Relaxed surfaces of STe31Mg16Zn16 (Cmm2)

Miller indices refer to the conventional cell with roughly a = 17.5 Å, b = 17.6 Å, c = 12.5 Å. A slab's termination, or an adsorbate's site, needn't be the most stable one. Unless it was free, the lattice is the bulk crystal's, which may come from another functional.

A (111) slab (32 Mg, 2 S, 62 Te and 32 Zn atoms), relaxed in r2SCAN with the first 64 atoms held:
128
Lattice="12.4835 0 0 0.0176 17.7646 0 0 0 30.0093" pbc="T T F"
S 0.018 7.571 11.597
Te 6.259 7.586 11.611
Te 0.026 16.457 11.601
Te 6.268 16.47 11.613
Mg 1.556 1.015 11.668
Mg 7.815 0.993 11.678
Te 0.014 3.342 11.74
Te 6.251 3.287 11.737
Zn 7.828 5.433 11.68
Zn 1.443 5.607 11.664
Mg 1.425 9.635 11.661
Mg 7.829 9.872 11.681
Te 0.043 12.082 11.739
Te 6.264 12.156 11.739
Zn 1.58 14.276 11.671
Zn 7.829 14.314 11.68
Mg 11.094 7.661 13.66
Te 3.082 5.43 13.795
Te 9.419 5.434 13.812
Te 3.14 14.269 13.83
Te 9.395 14.264 13.835
Zn 10.933 3.248 13.893
Zn 4.666 3.26 13.881
Mg 4.689 7.684 13.896
Te 3.086 9.941 13.907
Te 9.432 9.911 13.938
Zn 4.679 12.096 13.879
Zn 10.946 12.098 13.879
Mg 4.704 16.563 13.9
Mg 10.963 16.553 13.922
Te 3.119 1.089 13.962
Te 9.382 1.084 13.968
Te 6.251 3.195 16.048
Te 0.018 12.076 16.046
Te 6.259 12.071 16.042
Zn 1.568 1.041 16.127
Zn 7.835 1.029 16.139
Te 0.009 3.2 16.052
Mg 1.567 5.493 16.114
Mg 7.83 5.49 16.098
Te 12.475 7.769 16.106
Zn 1.572 9.91 16.095
Zn 7.84 9.909 16.093
Mg 1.578 14.365 16.117
Mg 7.845 14.366 16.137
Te 6.254 7.77 16.179
Te 0.021 16.654 16.248
Te 6.268 16.65 16.193
Te 3.082 0.987 18.314
Te 9.419 0.97 18.31
Mg 4.671 3.274 18.342
Mg 10.934 3.29 18.345
Zn 4.69 7.738 18.338
Zn 10.938 7.729 18.3
Te 3.124 9.892 18.261
Te 9.379 9.887 18.267
Mg 4.673 12.195 18.335
Mg 10.94 12.175 18.334
Zn 4.691 16.621 18.34
Te 3.129 5.577 18.4
Te 9.372 5.576 18.401
Te 3.091 14.493 18.435
Te 9.428 14.494 18.434
Zn 11.075 16.606 18.514
Te 6.234 3.129 7.038
Te 12.46 3.084 6.974
Te 6.261 11.93 7.043
Te 12.475 11.971 6.979
Te 6.075 7.701 7.114
Te 6.054 16.588 7.097
Te 12.292 16.581 7.084
Te 12.275 7.7 7.22
Mg 1.179 5.411 7.694
Mg 1.18 14.31 7.7
Mg 7.405 14.304 7.73
Zn 1.121 0.917 7.778
Zn 7.352 0.933 7.803
Mg 7.461 5.451 7.762
Zn 1.141 9.82 7.802
Zn 7.434 9.771 7.847
Mg 11.013 3.176 9.345
Te 3.152 0.902 9.402
Te 9.403 0.897 9.406
Mg 4.728 3.21 9.37
Zn 4.747 7.621 9.382
Mg 4.752 12.033 9.37
Mg 11.028 12.058 9.352
Zn 4.755 16.501 9.386
Zn 10.997 16.496 9.374
Te 9.477 9.747 9.466
Te 3.133 9.754 9.463
Te 3.189 14.341 9.537
Te 9.433 14.342 9.545
Te 3.131 5.505 9.581
Te 9.481 5.491 9.592
Zn 11.13 7.605 9.592
Te 0.058 7.694 20.434
S 0.063 16.565 20.4
Te 6.291 7.697 20.476
Te 6.306 16.588 20.477
Mg 1.446 0.879 20.617
Te 0.066 3.335 20.582
Te 6.255 3.36 20.63
Zn 1.621 5.524 20.622
Zn 7.847 5.527 20.632
Mg 1.621 10.013 20.645
Te 0.047 12.33 20.586
Te 6.261 12.302 20.623
Zn 7.886 14.442 20.645
Zn 1.482 14.608 20.594
Mg 7.9 1.096 20.685
Mg 7.86 10.004 20.656
Mg 10.759 16.588 22.04
Zn 4.153 3.317 22.185
Zn 10.513 3.345 22.189
Zn 10.493 12.241 22.196
Zn 4.163 12.296 22.183
Mg 4.257 7.744 22.29
Mg 10.516 7.725 22.262
Mg 4.277 16.629 22.288
Te 9.511 1.095 22.941
Te 2.964 1.151 22.946
Te 9.176 5.435 22.904
Te 2.9 5.459 22.916
Te 2.817 14.409 22.867
Te 9.295 14.424 22.865
Te 3.077 10.099 23.001
Te 9.349 10.078 22.997

A (111) slab (32 Mg, 2 S, 62 Te and 32 Zn atoms), relaxed in r2SCAN with the first 64 atoms held:
128
Lattice="12.4835 0 0 0.0176 17.7646 0 0 0 30.0699" pbc="T T F"
Mg 11.094 7.661 11.44
Te 3.082 5.43 11.576
Te 9.419 5.434 11.593
Te 3.14 14.269 11.611
Te 9.395 14.264 11.615
Te 3.119 1.089 11.742
Te 9.382 1.084 11.748
Zn 10.933 3.248 11.673
Zn 4.666 3.26 11.662
Mg 4.689 7.684 11.677
Te 3.086 9.941 11.688
Te 9.432 9.911 11.718
Zn 4.679 12.096 11.659
Zn 10.946 12.098 11.66
Mg 4.704 16.563 11.681
Mg 10.963 16.553 11.702
Te 0.009 3.2 13.833
Te 6.251 3.195 13.828
Te 0.018 12.076 13.826
Te 6.259 12.071 13.822
Zn 1.568 1.041 13.908
Zn 7.835 1.029 13.92
Mg 1.567 5.493 13.894
Mg 7.83 5.49 13.878
Te 12.475 7.769 13.886
Zn 1.572 9.91 13.875
Zn 7.84 9.909 13.873
Mg 1.578 14.365 13.897
Mg 7.845 14.366 13.917
Te 6.254 7.77 13.96
Te 0.021 16.654 14.028
Te 6.268 16.65 13.973
Te 3.124 9.892 16.042
Te 9.379 9.887 16.047
Te 3.082 0.987 16.094
Te 9.419 0.97 16.09
Mg 4.671 3.274 16.122
Mg 10.934 3.29 16.126
Zn 4.69 7.738 16.118
Zn 10.938 7.729 16.081
Mg 4.673 12.195 16.115
Mg 10.94 12.175 16.115
Zn 4.691 16.621 16.12
Te 3.129 5.577 16.18
Te 9.372 5.576 16.181
Te 3.091 14.493 16.215
Te 9.428 14.494 16.214
Zn 11.075 16.606 16.294
Mg 1.407 0.863 18.323
Mg 7.812 1.099 18.343
Zn 1.563 5.504 18.333
Zn 7.811 5.541 18.342
Te 0.009 7.685 18.263
Te 6.251 7.698 18.275
Mg 1.556 10.007 18.33
Mg 7.815 9.986 18.34
Zn 7.828 14.425 18.343
Zn 1.443 14.599 18.326
S 0.018 16.563 18.259
Te 6.259 16.578 18.274
Te 0.026 3.31 18.401
Te 6.247 3.383 18.401
Te 0.014 12.334 18.402
Te 6.251 12.279 18.399
Te 3.085 0.912 7.008
Te 9.336 0.893 7.008
Te 2.99 9.748 7.039
Te 2.818 5.557 7.129
Te 9.542 9.703 7.081
Te 2.92 14.393 7.098
Te 9.173 14.383 7.106
Te 9.323 5.584 7.163
Mg 10.537 3.219 7.732
Mg 10.568 12.132 7.735
Mg 4.201 3.281 7.762
Zn 4.212 7.62 7.81
Mg 4.195 12.08 7.782
Zn 4.243 16.5 7.801
Zn 10.493 16.488 7.813
Zn 10.747 7.594 7.974
Mg 7.924 9.847 9.338
Mg 1.619 1.003 9.357
Mg 7.863 0.993 9.361
Zn 7.895 5.443 9.377
Zn 1.485 5.592 9.395
Te 6.279 7.587 9.386
Mg 1.469 9.648 9.359
Zn 1.634 14.284 9.387
Zn 7.866 14.29 9.393
Te 0.054 16.459 9.426
Te 6.289 16.462 9.408
Te 6.289 3.302 9.523
S 0.062 7.568 9.456
Te 6.299 12.125 9.523
Te 0.061 3.327 9.557
Te 0.094 12.101 9.557
Te 3.123 14.434 20.429
Te 9.461 14.42 20.441
Mg 11.147 16.655 20.38
Te 3.105 1.165 20.535
Te 3.163 5.496 20.469
Te 9.418 5.492 20.47
Te 9.447 1.148 20.569
Zn 4.707 3.322 20.598
Zn 10.988 3.334 20.618
Te 3.146 10.09 20.6
Te 9.402 10.082 20.609
Zn 10.987 12.244 20.627
Zn 4.705 12.274 20.594
Mg 4.74 7.797 20.659
Mg 10.994 7.789 20.659
Mg 4.762 16.681 20.672
Zn 7.401 1.129 22.182
Zn 1.109 1.169 22.192
Zn 1.114 10.044 22.224
Zn 7.342 10.057 22.204
Mg 1.152 5.531 22.304
Mg 7.38 5.528 22.278
Mg 1.161 14.409 22.307
Mg 7.446 14.445 22.275
Te 6.042 3.224 22.866
Te 12.27 3.26 22.923
Te 12.271 12.143 22.928
Te 6.034 12.186 22.87
Te 12.408 16.757 22.86
Te 6.213 7.881 23.008
Te 12.455 7.875 23.017
Te 6.24 16.761 23.016

A (100) slab (32 Mg, 2 S, 62 Te and 32 Zn atoms), relaxed in r2SCAN with the first 64 atoms held:
128
Lattice="12.639 0 0 0 17.6667 0 0 0 29.9442" pbc="T T F"
Te 10.972 0 11.497
Mg 6.336 2.203 11.543
Mg 6.336 15.464 11.543
Te 4.646 0 11.556
Mg 0.008 2.206 11.562
Te 4.637 4.417 11.57
Te 10.971 4.417 11.57
Mg 0.008 6.628 11.579
Mg 6.336 6.63 11.598
Te 4.646 8.833 11.585
Te 10.972 8.833 11.644
Mg 0.008 11.039 11.579
Mg 6.336 11.036 11.598
Te 4.637 13.25 11.57
Te 10.971 13.25 11.57
Mg 0.008 15.461 11.562
Zn 9.489 0 13.738
Zn 3.167 0 13.772
Te 1.674 2.208 13.775
Te 8.001 2.213 13.765
Zn 3.134 4.436 13.789
Zn 9.488 4.423 13.784
Te 1.621 6.647 13.828
Te 8.042 6.659 13.809
Zn 3.136 8.833 13.781
Te 1.621 11.02 13.828
Te 8.042 11.008 13.809
Zn 3.134 13.231 13.789
Zn 9.488 13.244 13.784
Te 1.674 15.459 13.775
Te 8.001 15.454 13.765
Zn 9.6 8.833 13.963
Te 4.655 0 15.981
Te 10.965 0 15.981
Mg 6.328 2.21 15.981
Mg 12.633 2.232 15.981
Te 4.647 4.421 15.981
Te 10.987 4.477 15.981
Mg 6.322 6.628 15.981
Mg 12.464 6.845 15.981
Te 4.643 8.833 15.981
S 10.95 8.833 15.981
Mg 12.464 10.822 15.981
Mg 6.322 11.039 15.981
Te 4.647 13.246 15.981
Te 10.987 13.189 15.981
Mg 12.633 15.435 15.981
Mg 6.328 15.456 15.981
Zn 9.6 8.833 17.999
Te 1.621 6.647 18.134
Te 1.621 11.02 18.134
Zn 3.167 0 18.19
Zn 9.489 0 18.224
Te 1.674 2.208 18.187
Te 8.001 2.213 18.196
Zn 3.134 4.436 18.173
Zn 9.488 4.423 18.178
Te 8.042 6.659 18.153
Zn 3.136 8.833 18.181
Te 8.042 11.008 18.153
Zn 3.134 13.231 18.173
Zn 9.488 13.244 18.178
Te 1.674 15.459 18.187
Te 8.001 15.454 18.196
Te 4.451 0 6.964
Te 10.805 4.332 6.981
Te 4.469 4.428 6.973
Te 4.481 8.833 6.99
Te 4.469 13.239 6.973
Te 10.805 13.334 6.981
Te 10.805 8.833 7.052
S 10.927 0 7.381
Mg 5.861 2.207 7.611
Mg 12.187 6.574 7.64
Mg 12.187 11.093 7.64
Mg 5.861 15.459 7.611
Mg 12.075 2.049 7.723
Mg 5.885 6.625 7.654
Mg 5.885 11.042 7.654
Mg 12.075 15.618 7.723
Zn 9.54 0 9.224
Zn 3.192 0 9.281
Te 1.664 2.203 9.324
Te 8.007 2.194 9.308
Zn 3.199 4.415 9.276
Zn 9.537 4.406 9.284
Zn 3.213 8.833 9.292
Zn 3.199 13.251 9.276
Zn 9.537 13.261 9.284
Te 1.664 15.463 9.324
Te 8.007 15.473 9.308
Te 1.679 6.624 9.355
Te 8.012 6.616 9.373
Zn 9.529 8.833 9.353
Te 1.679 11.043 9.355
Te 8.012 11.05 9.373
Te 11.052 8.833 20.236
Te 4.718 0 20.346
Te 4.709 4.449 20.32
Te 11.036 4.416 20.344
Te 4.702 8.833 20.329
Te 4.709 13.218 20.32
Te 11.036 13.251 20.344
Te 11.033 0 20.379
Mg 0.09 2.211 20.519
Mg 6.389 2.226 20.508
Mg 0.093 6.625 20.493
Mg 6.427 6.649 20.477
Mg 0.093 11.041 20.493
Mg 6.427 11.017 20.477
Mg 6.389 15.441 20.508
Mg 0.09 15.456 20.519
Zn 2.76 4.428 22.043
Zn 9.069 4.415 22.041
Zn 2.749 8.833 22.043
Zn 9.096 8.833 21.958
Zn 2.76 13.238 22.043
Zn 9.069 13.252 22.041
Zn 2.759 0 22.053
Zn 9.048 0 22.062
Te 1.639 2.216 22.831
Te 7.923 2.218 22.83
Te 1.613 6.629 22.822
Te 7.962 6.644 22.794
Te 1.613 11.038 22.822
Te 7.962 11.023 22.794
Te 7.923 15.449 22.83
Te 1.639 15.451 22.831

A (010) slab (32 Mg, 2 S, 62 Te and 32 Zn atoms), relaxed in r2SCAN with the first 64 atoms held:
128
Lattice="12.639 0 0 0 17.6419 0 0 0 29.8626" pbc="T T F"
Te 4.655 0 11.637
Te 10.965 0 11.637
Zn 3.167 2.209 11.637
Zn 9.489 2.243 11.637
Te 4.646 4.425 11.637
Te 10.972 4.484 11.637
Zn 3.136 6.621 11.637
Zn 9.6 6.803 11.637
Te 4.643 8.821 11.637
S 10.95 8.821 11.637
Zn 9.6 10.839 11.637
Zn 3.136 11.021 11.637
Te 4.646 13.217 11.637
Te 10.972 13.158 11.637
Zn 3.167 15.433 11.637
Zn 9.489 15.399 11.637
Mg 12.464 8.821 13.626
Mg 6.328 0 13.848
Te 1.674 2.206 13.846
Mg 0.008 4.419 13.843
Mg 6.336 4.438 13.84
Te 8.042 6.649 13.812
Te 1.621 6.668 13.824
Mg 6.322 8.821 13.843
Te 1.621 10.974 13.824
Te 8.042 10.993 13.812
Mg 0.008 13.223 13.843
Mg 6.336 13.204 13.84
Te 1.674 15.436 13.846
Mg 12.633 0 13.869
Te 8.001 2.215 13.85
Te 8.001 15.426 13.85
Zn 3.134 6.629 16.035
Zn 9.488 6.624 16.048
Te 4.647 8.821 16.05
Te 10.987 8.821 15.993
Zn 3.134 11.013 16.035
Zn 9.488 11.018 16.048
Te 4.647 0 16.058
Te 10.987 0 16.115
Zn 3.134 2.192 16.073
Zn 9.488 2.197 16.06
Te 4.637 4.41 16.054
Te 10.971 4.41 16.054
Te 4.637 13.231 16.054
Te 10.971 13.231 16.054
Zn 3.134 15.45 16.073
Zn 9.488 15.445 16.06
Mg 12.633 8.821 18.239
Mg 6.322 0 18.265
Te 1.621 2.153 18.284
Te 8.042 2.172 18.297
Mg 0.008 4.402 18.265
Mg 6.336 4.383 18.268
Te 1.674 6.615 18.263
Te 8.001 6.605 18.258
Mg 6.328 8.821 18.26
Te 1.674 11.027 18.263
Te 8.001 11.036 18.258
Mg 0.008 13.24 18.265
Mg 6.336 13.259 18.268
Te 1.621 15.489 18.284
Te 8.042 15.47 18.297
Mg 12.464 0 18.482
Te 4.719 0 7.001
Te 11.032 0 6.993
Te 4.695 4.447 7.043
Te 11.033 4.409 6.981
Te 4.679 8.821 7.007
Te 4.695 13.195 7.043
Te 11.033 13.233 6.981
Te 11.103 8.821 7.117
Zn 3.592 2.21 7.789
Zn 9.9 2.208 7.769
Zn 3.525 6.642 7.814
Zn 9.916 6.612 7.784
Zn 3.525 11 7.814
Zn 9.916 11.03 7.784
Zn 3.592 15.432 7.789
Zn 9.9 15.434 7.769
Mg 6.257 0 9.32
Mg 12.564 0 9.316
Mg 6.27 4.449 9.34
Mg 12.56 4.414 9.313
Mg 6.238 8.821 9.31
Mg 6.27 13.193 9.34
Mg 12.56 13.228 9.313
Te 1.616 2.208 9.479
Te 7.941 2.22 9.477
Te 1.554 6.655 9.514
Te 7.984 6.657 9.516
Te 1.554 10.987 9.514
Te 7.984 10.985 9.516
Te 1.616 15.434 9.479
Te 7.941 15.422 9.477
Mg 12.401 8.821 9.581
S 10.944 0 20.427
Te 4.637 0 20.497
Zn 9.571 2.019 20.524
Te 4.646 4.371 20.501
Te 10.958 4.352 20.463
Zn 3.132 6.6 20.543
Zn 9.441 6.586 20.536
Te 4.65 8.821 20.48
Te 10.956 8.821 20.459
Zn 3.132 11.042 20.543
Zn 9.441 11.056 20.536
Te 4.646 13.27 20.501
Te 10.958 13.29 20.463
Zn 9.571 15.623 20.524
Zn 3.067 2.182 20.555
Zn 3.067 15.46 20.555
Mg 0.143 0 22.029
Mg 6.847 4.357 22.143
Mg 6.847 13.285 22.143
Mg 6.785 0 22.185
Mg 0.434 4.421 22.182
Mg 0.459 8.821 22.168
Mg 6.785 8.821 22.188
Mg 0.434 13.221 22.182
Te 1.68 2.113 22.788
Te 8.284 2.153 22.814
Te 1.861 6.611 22.847
Te 8.184 6.6 22.843
Te 1.861 11.031 22.847
Te 8.184 11.042 22.843
Te 1.68 15.529 22.788
Te 8.284 15.489 22.814
